Relaxed point defects in Ga3SbAs6Al4 (Imm2)

Each is one defect in a periodic cell, named by the atoms that it adds and removes. Nearby atoms may have rearranged, and its site needn't be the most stable one. Unless it was free, the lattice is the bulk crystal's, which may come from another functional.

One interstitial H atom (Al16As24Ga12HSb4, charge +1), loosely relaxed in r2SCAN:
57
Lattice="-8.1165 0 5.7368 -8.1165 0 -5.7368 -2.0291 -14.2055 2.8684" pbc="T T T"
Sb -10.19 -0.001 -4.118
Sb -6.18 -0.005 -4.099
Ga -10.13 -2.187 -2.68
Ga -6.065 -2.21 -2.662
Al -10.132 -10.087 -2.623
Al -10.139 -6.128 -2.641
As -12.155 -2.149 -1.264
As -8.11 -2.14 -1.279
As -4.053 -2.111 -1.251
As -12.173 -10.053 -1.245
As -8.103 -10.042 -1.235
As -12.165 -6.09 -1.226
As -8.111 -6.089 -1.225
Ga -12.44 -0.005 -0.182
Ga -8.118 -0.005 -0.108
Ga -4.099 -0.004 0.012
Ga -0.068 -0.003 -0.001
Ga -12.165 -12.026 0.194
Ga -8.104 -12.01 0.206
Al -12.168 -8.084 0.227
Al -8.104 -8.073 0.235
Al -4.047 -8.079 0.23
Al -12.169 -4.118 0.244
Al -8.108 -4.104 0.23
Al -4.058 -4.103 0.218
As -14.19 -12.061 1.605
As -10.143 -12.07 1.594
As -6.087 -12.099 1.616
As -14.193 -8.122 1.641
As -10.137 -8.118 1.638
As -6.074 -8.112 1.642
As -2.017 -8.112 1.64
As -14.192 -4.171 1.633
As -10.134 -4.153 1.632
As -2.03 -4.155 1.621
As -6.08 -4.149 1.628
Sb -6.143 -0.005 1.62
Sb -9.932 -0.001 1.775
Al -14.196 -10.098 3.112
Al -10.135 -10.106 3.096
Al -6.081 -10.11 3.084
Al -14.196 -6.142 3.106
Al -10.138 -6.137 3.098
Al -6.078 -6.129 3.099
Ga -6.096 -2.192 3.085
Ga -10.106 -2.247 3.152
H -13.669 -14.198 4.229
As -12.16 -10.058 4.499
As -8.106 -10.062 4.491
As -12.167 -6.094 4.51
As -8.107 -6.099 4.509
As -8.087 -2.138 4.531
Ga -8.127 -12.024 5.945
Ga -12.136 -11.967 6.022
Al -8.107 -8.088 5.963
Al -8.106 -4.128 5.981
As -10.114 -12.069 7.399

One interstitial H atom (Al16As24Ga12HSb4, charge -1), loosely relaxed in r2SCAN:
57
Lattice="-8.1165 0 5.7368 -8.1165 0 -5.7368 -2.0291 -14.2055 2.8684" pbc="T T T"
Ga -8.124 -0.001 -5.712
Al -10.113 -6.122 -2.744
Ga -6.101 -2.152 -2.67
Al -10.201 -10.097 -2.628
Ga -10.199 -2.174 -2.63
As -12.178 -6.087 -1.456
Sb -8.095 -14.189 -1.272
As -8.128 -10.076 -1.27
As -8.132 -6.086 -1.252
As -8.13 -2.099 -1.277
As -4.062 -2.104 -1.272
Sb -12.184 -14.19 -1.244
As -12.175 -9.912 -1.157
As -12.176 -2.262 -1.162
Ga -12.171 -0.076 -0.039
Ga -8.116 -0.012 0.018
Ga -12.179 -11.97 0.175
Ga -8.11 -12.025 0.22
Al -8.118 -8.096 0.178
Al -4.062 -8.076 0.184
Al -8.116 -4.079 0.182
Al -4.062 -4.097 0.191
Al -12.175 -7.702 0.392
Al -12.179 -4.451 0.37
H -12.183 -6.126 1.277
As -14.197 -12.13 1.603
As -10.149 -12.109 1.604
As -6.071 -12.077 1.62
As -14.258 -8.145 1.64
As -10.088 -8.134 1.642
As -6.096 -8.138 1.586
As -2.024 -8.137 1.584
As -14.267 -4.12 1.627
As -10.09 -4.119 1.63
As -6.096 -4.117 1.579
As -2.028 -4.109 1.581
Sb -6.078 -0.008 1.619
Ga -6.081 -14.201 2.872
Al -14.213 -6.127 3.046
Al -6.128 -6.124 2.994
Al -14.217 -10.147 3.066
Al -10.133 -10.132 3.067
Al -6.035 -10.099 3.112
Al -10.14 -6.121 3.052
Ga -10.137 -2.154 3.076
Ga -6.037 -2.185 3.104
Sb -12.189 -14.199 4.465
As -12.175 -10.062 4.462
As -8.107 -10.082 4.47
As -12.178 -6.085 4.472
As -8.105 -6.087 4.49
As -8.103 -2.091 4.463
Ga -12.175 -12.029 5.935
Al -8.118 -8.101 5.917
Al -8.126 -4.074 5.92
Ga -8.123 -12.035 5.961
As -10.163 -12.083 7.363

One interstitial H atom (Al32As48Ga24HSb8, atomic moments summing to 0.5 μB), relaxed in r2SCAN:
113
Lattice="-8.1165 0 -11.4736 -8.1165 0 11.4736 2.0291 14.2055 -2.8684" pbc="T T T"
Al -8.111 4.089 -11.27
Al -8.114 8.081 -11.28
Ga -8.117 12.03 -11.272
As -6.079 4.141 -9.869
As -6.086 8.118 -9.861
As -6.09 12.091 -9.87
Ga -6.082 14.199 -8.607
Ga -10.138 2.168 -8.404
Ga -6.082 2.172 -8.402
Al -10.141 6.12 -8.414
Al -6.084 6.12 -8.412
Al -10.141 10.113 -8.401
Al -6.088 10.11 -8.402
As -8.115 2.101 -7.003
As -8.115 6.086 -6.993
As -4.053 6.084 -6.998
As -8.115 10.056 -6.993
As -4.064 10.051 -6.993
Sb -8.116 14.196 -7.01
Sb -4.052 14.192 -7.009
Al -4.049 4.086 -5.552
Al -12.177 8.085 -5.55
Al -12.177 4.09 -5.54
Al -8.117 4.086 -5.55
Al -8.097 8.072 -5.532
Al -4.068 8.068 -5.532
Ga -12.176 12.035 -5.533
Ga -8.114 12.027 -5.533
Ga -4.059 12.024 -5.537
As -6.085 4.12 -4.161
As -10.145 4.133 -4.137
As -2.03 4.141 -4.131
As -10.146 8.128 -4.137
As -6.084 8.069 -4.094
As -2.028 8.121 -4.129
As -10.146 12.094 -4.134
As -6.086 12.081 -4.134
As -2.032 12.094 -4.136
Ga -6.091 14.186 -2.867
Ga -14.201 2.17 -2.665
Ga -10.149 2.161 -2.67
Ga -6.087 2.165 -2.674
Ga -2.027 2.169 -2.665
Al -14.212 6.124 -2.678
Al -10.197 6.127 -2.71
Al -2.02 6.127 -2.68
Al -14.205 10.114 -2.669
Al -10.148 10.113 -2.668
Al -6.082 10.089 -2.678
Al -2.029 10.113 -2.67
Al -6.087 6.033 -2.615
As -12.174 2.109 -1.265
As -8.121 2.084 -1.276
As -4.061 2.111 -1.269
H -6.57 4.59 -1.328
As -12.19 6.082 -1.251
As 0 6.084 -1.252
As -8.191 6.152 -1.25
As -12.177 10.066 -1.264
As -8.113 10.071 -1.269
As -4.058 10.066 -1.265
As -0.002 10.062 -1.264
Sb -0.003 14.202 -1.27
As -4.029 6.098 -1.242
Ga -12.177 -0.001 -0.003
Ga -4.057 0.001 -0.008
Ga -0.001 0.001 -0.002
Al -12.158 4.087 0.207
Al -8.055 4.092 0.152
Al -4.055 4.094 0.198
Al -12.176 8.084 0.19
Al -8.116 8.132 0.231
Al -4.048 8.092 0.196
Ga -12.176 12.033 0.204
Ga -8.116 12.035 0.205
Ga -4.058 12.035 0.2
Sb -14.205 -0.001 1.599
Sb -10.15 -0.001 1.599
Sb -6.086 0.001 1.597
As -10.11 4.139 1.583
As -6.073 4.144 1.62
As -2.025 4.137 1.607
As -10.154 8.121 1.622
As -6.077 8.124 1.62
As -2.023 8.12 1.617
As -10.146 12.09 1.602
As -6.087 12.099 1.602
As -2.03 12.093 1.603
Ga -10.143 14.203 2.858
Ga -2.028 14.204 2.864
Ga -10.137 2.179 3.057
Ga -6.085 2.17 3.077
Al -10.142 6.11 3.052
Al -6.087 6.125 3.07
Al -10.151 10.115 3.078
Al -6.086 10.122 3.071
As -12.166 2.106 4.462
As -8.119 2.111 4.471
As -4.053 2.108 4.47
As -8.119 6.089 4.481
As -4.054 6.087 4.481
As -8.117 10.066 4.474
As -4.058 10.069 4.473
Ga -8.117 0.003 5.734
Al -8.118 4.093 5.936
Al -8.117 8.083 5.928
Ga -8.117 12.035 5.94
Sb -10.148 0 7.333
Sb -6.086 0 7.334
As -6.089 4.141 7.342
As -6.087 8.121 7.347
As -6.089 12.097 7.341
As -8.115 2.11 10.209
